Relaxed crystal structures

Gd2OS2 (Pnma), relaxed in r2SCAN:
{"group": "Pnma", "cell": {"a": 15.668, "b": 3.859, "c": 6.824}, "sites": [["Gd", "4c", 0.0411, 0.25, 0.207], ["Gd", "4c", 0.1662, 0.25, 0.7561], ["O", "4c", 0.0311, 0.25, 0.8685], ["S", "4c", 0.32, 0.25, 0.545], ["S", "4c", 0.3993, 0.25, 0.0142]]}
